Relaxed crystal structures

Co4N (Pm-3m), relaxed in r2SCAN:
{"group": "Pm-3m", "cell": {"a": 3.704}, "sites": [["Co", "1a", 0, 0, 0], ["Co", "3c", 0, 0.5, 0.5], ["N", "1b", 0.5, 0.5, 0.5]]}

CoWN2 (P63/mmc), relaxed in r2SCAN:
{"group": "P6_3/mmc", "cell": {"a": 2.881, "c": 10.742}, "sites": [["Co", "2a", 0, 0, 0], ["W", "2b", 0, 0, 0.25], ["N", "4f", "1/3", "2/3", 0.1301]]}

CoTaN2 (P63/mmc), relaxed in r2SCAN:
{"group": "P6_3/mmc", "cell": {"a": 2.948, "c": 10.61}, "sites": [["Co", "2a", 0, 0, 0], ["Ta", "2b", 0, 0, 0.25], ["N", "4f", "1/3", "2/3", 0.1261]]}

Co3W4N8 (P63/mmc), relaxed in r2SCAN:
{"group": "P6_3/mmc", "cell": {"a": 5.735, "c": 10.523}, "sites": [["Co", "6g", 0.5, 0, 0], ["W", "2b", 0, 0, 0.25], ["W", "6h", 0.4977, -0.0046, 0.25], ["N", "12k", 0.169, 0.338, 0.1293], ["N", "4f", "1/3", "2/3", 0.6287]]}

CoMoN2 (P63/mmc), relaxed in r2SCAN:
{"group": "P6_3/mmc", "cell": {"a": 2.872, "c": 10.679}, "sites": [["Co", "2a", 0, 0, 0], ["Mo", "2b", 0, 0, 0.25], ["N", "4f", "1/3", "2/3", 0.1291]]}

CoMo2N3 (P-31m), relaxed in r2SCAN:
{"group": "P-31m", "cell": {"a": 4.937, "c": 11.01}, "sites": [["Co", "1a", 0, 0, 0], ["Co", "2c", "1/3", "2/3", 0], ["Co", "1b", 0, 0, 0.5], ["Mo", "2d", "1/3", "2/3", 0.5], ["Mo", "2e", 0, 0, 0.2457], ["Mo", "4h", "1/3", "2/3", 0.2442], ["N", "6k", 0.3341, 0, 0.1271], ["N", "6k", 0.3326, 0, 0.3664]]}

Co3TaMo4N8 (P63/mmc), relaxed in r2SCAN:
{"group": "P6_3/mmc", "cell": {"a": 5.727, "c": 10.972}, "sites": [["Co", "6g", 0.5, 0, 0], ["Ta", "2a", 0, 0, 0], ["Mo", "2b", 0, 0, 0.25], ["Mo", "6h", 0.5021, 0.0042, 0.25], ["N", "12k", 0.1639, 0.3278, 0.1286], ["N", "4f", "1/3", "2/3", 0.6327]]}

Co5Mo7N12 (P-31m), relaxed in r2SCAN:
{"group": "P-31m", "cell": {"a": 4.97, "c": 10.825}, "sites": [["Co", "1a", 0, 0, 0], ["Co", "2c", "1/3", "2/3", 0], ["Mo", "1b", 0, 0, 0.5], ["Co", "2d", "1/3", "2/3", 0.5], ["Mo", "2e", 0, 0, 0.2442], ["Mo", "4h", "1/3", "2/3", 0.2482], ["N", "6k", 0.3339, 0, 0.1276], ["N", "6k", 0.3279, 0, 0.3678]]}

Co7Mo9N16 (P-3m1), relaxed in r2SCAN:
{"group": "P-3m1", "cell": {"a": 5.743, "c": 10.772}, "sites": [["Co", "1a", 0, 0, 0], ["Co", "3e", 0.5, 0, 0], ["Mo", "1b", 0, 0, 0.5], ["Co", "3f", 0.5, 0, 0.5], ["Mo", "2c", 0, 0, 0.2444], ["Mo", "6i", 0.5011, 0.4989, 0.2489], ["N", "6i", 0.1676, 0.8324, 0.1276], ["N", "2d", "1/3", "2/3", 0.8715], ["N", "6i", 0.1637, 0.8363, 0.369], ["N", "2d", "1/3", "2/3", 0.6314]]}

Co5Mo7N12 (R-3), relaxed in r2SCAN:
{"group": "R-3", "cell": {"a": 4.969, "c": 32.48}, "sites": [["Co", "3a", 0, 0, 0], ["Co", "6c", 0, 0, 0.3328], ["Co", "6c", 0, 0, 0.1666], ["Mo", "3b", 0, 0, 0.5], ["Mo", "6c", 0, 0, 0.0827], ["Mo", "6c", 0, 0, 0.2506], ["Mo", "6c", 0, 0, 0.4147], ["N", "18f", 0.3339, 0.0015, 0.0425], ["N", "18f", 0.3333, -0.0057, 0.1226]]}

TaCo2Ni7 (P4/nmm), relaxed in r2SCAN:
{"group": "P4/nmm", "origin": 2, "cell": {"a": 3.527, "c": 18.003}, "sites": [["Ni", "2a", 0.75, 0.25, 0], ["Ta", "2c", 0.25, 0.25, 0.1036], ["Ni", "2c", 0.25, 0.25, 0.8911], ["Ni", "4f", 0.75, 0.25, 0.2085], ["Co", "2c", 0.25, 0.25, 0.3074], ["Ni", "2c", 0.25, 0.25, 0.6944], ["Ni", "4f", 0.75, 0.25, 0.4029], ["Co", "2c", 0.25, 0.25, 0.5013]]}
